Relaxed structures: Fd-3m MgCu2(111) on Fm-3m Cu(111)

1 cell of MgCu2(111) on 4 of Cu(111), with [01-1] along [10-1]; the film is strained by +2.9% and +2.9% in the plane and −1.8% along its normal. The learned potential PET-MAD placed the film on the substrate, for up to three pairs of terminations. DFT then relaxed up to 6 Å on each side of the interface, with the rest of the substrate held and the rest of the film rigid, and the same atoms of each slab alone.

The strained slab of Fd-3m MgCu2(111) alone (12 Cu and 6 Mg atoms), relaxed in r2SCAN+rVV10:
18
Lattice="5.0479 0 0 -2.5239 4.3716 0 0 0 23.04" pbc="T T F"
Cu 1.218 0.74 6.508
Cu 3.796 0.734 6.516
Cu 2.501 2.963 6.508
Mg -0.018 2.936 7.705
Cu 2.513 1.474 8.362
Mg 5.027 0.023 8.841
Cu 2.505 0.013 10.29
Cu -1.274 2.211 10.29
Cu 1.242 2.208 10.293
Mg 5.038 0.015 11.792
Cu -0.008 2.93 12.256
Mg 2.514 1.471 12.701
Cu -0.01 1.467 14.211
Cu -1.276 3.654 14.213
Cu 1.256 3.655 14.213
Mg 2.515 1.47 15.682
Cu 5.038 0.015 16.169
Mg -0.01 2.926 16.527

The interface (36 Cu and 6 Mg atoms), relaxed in r2SCAN+rVV10:
42
Lattice="5.0479 0 0 -2.5239 4.3716 0 0 0 35.84" pbc="T T F"
Cu 1.262 0.724 6.899
Cu 3.787 0.724 6.899
Cu 0.001 2.909 6.899
Cu 2.525 2.909 6.899
Cu 0 1.452 8.927
Cu 2.524 1.452 8.927
Cu -1.262 3.638 8.927
Cu 1.262 3.638 8.927
Cu 0.005 0.002 10.96
Cu 2.529 0.002 10.96
Cu -1.257 2.188 10.96
Cu 1.267 2.188 10.96
Cu 1.27 0.73 13.005
Cu 3.793 0.729 13.006
Cu 0.006 2.915 13.011
Cu 2.531 2.913 13.004
Cu 0.013 1.45 15.058
Cu 2.538 1.451 15.061
Cu -1.256 3.642 15.056
Cu 1.282 3.641 15.054
Cu -1.231 2.185 17.1
Cu 1.269 2.19 17.097
Cu 0.024 4.332 17.09
Cu 0.024 0 17.159
Mg 2.526 1.401 19.18
Cu 0.008 2.865 19.202
Mg 2.518 4.314 19.847
Cu -1.24 2.15 21.325
Cu 1.238 2.147 21.327
Cu -0.004 4.292 21.327
Mg 2.521 4.321 22.815
Cu 2.524 1.405 23.283
Mg -0.009 2.866 23.765
Cu 1.259 0.684 25.254
Cu 3.773 0.683 25.253
Cu 2.516 2.861 25.253
Mg -0.009 2.863 26.699
Cu 2.514 4.323 27.183
Mg 2.514 1.406 27.802
Cu -0.011 1.441 29.043
Cu -1.246 3.577 29.043
Cu 1.224 3.577 29.042

The strained slab of Fd-3m MgCu2(111) alone (12 Cu and 6 Mg atoms), relaxed in r2SCAN+rVV10:
18
Lattice="5.0479 0 0 -2.5239 4.3716 0 0 0 23.04" pbc="T T F"
Mg 2.529 1.392 6.485
Cu -0.005 2.859 6.864
Mg 2.512 4.316 7.362
Cu 1.254 2.129 8.814
Cu 3.779 2.131 8.819
Cu -0.009 4.313 8.82
Mg 2.516 4.315 10.31
Cu 2.515 1.402 10.775
Mg -0.022 2.866 11.24
Cu 1.248 0.684 12.738
Cu 3.761 0.682 12.736
Cu 2.504 2.86 12.737
Mg -0.021 2.862 14.183
Cu 2.502 4.322 14.667
Mg 2.502 1.405 15.286
Cu -0.022 1.44 16.527
Cu -1.257 3.576 16.527
Cu 1.212 3.576 16.526

The interface (36 Cu and 6 Mg atoms), relaxed in r2SCAN+rVV10:
42
Lattice="5.0479 0 0 -2.5239 4.3716 0 0 0 35.84" pbc="T T F"
Cu 1.262 0.724 6.695
Cu 3.787 0.724 6.695
Cu 0.001 2.909 6.695
Cu 2.525 2.909 6.695
Cu 0 1.452 8.722
Cu 2.524 1.452 8.722
Cu -1.262 3.638 8.722
Cu 1.262 3.638 8.722
Cu 0.005 0.002 10.755
Cu 2.529 0.002 10.755
Cu -1.257 2.188 10.755
Cu 1.267 2.188 10.755
Cu 1.258 0.736 12.795
Cu 3.772 0.735 12.792
Cu -0.008 2.931 12.791
Cu 2.517 2.924 12.82
Cu -0.021 1.476 14.79
Cu 2.509 1.452 14.877
Cu -1.26 3.667 14.876
Cu 1.233 3.665 14.871
Cu -0.023 0.081 16.834
Cu 1.186 2.176 16.838
Cu -1.251 2.185 16.86
Cu 2.506 0.017 17.151
Mg 2.437 2.978 18.751
Cu 1.238 0.754 19.27
Cu 3.744 0.788 19.327
Cu -0.063 2.933 19.331
Mg 2.697 2.808 21.309
Cu 0.106 1.393 21.36
Mg 0.145 4.284 21.867
Cu 1.372 2.096 23.446
Cu -2.394 4.316 23.445
Cu -1.113 2.096 23.47
Mg 0.127 4.294 24.923
Cu 2.648 2.839 25.417
Mg 0.127 1.38 25.831
Cu 2.647 1.384 27.365
Cu -1.14 3.565 27.366
Cu 1.387 3.565 27.364
Mg 0.126 1.38 28.761
Cu 0.123 4.296 29.249

The strained slab of Fd-3m MgCu2(111) alone (12 Cu and 6 Mg atoms), relaxed in r2SCAN+rVV10:
18
Lattice="5.0479 0 0 -2.5239 4.3716 0 0 0 24" pbc="T T F"
Mg 2.608 2.864 6.514
Cu 3.852 0.668 7.745
Cu 0.084 2.888 7.744
Cu 1.367 0.668 7.752
Mg 2.609 2.865 9.313
Cu 0.084 1.409 9.699
Mg 0.09 4.319 10.194
Cu -1.172 2.135 11.683
Cu 1.348 2.136 11.683
Cu -2.437 4.323 11.684
Mg 0.091 4.32 13.165
Cu 2.612 2.864 13.659
Mg 0.09 1.405 14.073
Cu 2.611 1.409 15.607
Cu -1.177 3.59 15.608
Cu 1.35 3.59 15.607
Mg 0.089 1.405 17.003
Cu 0.087 4.321 17.491
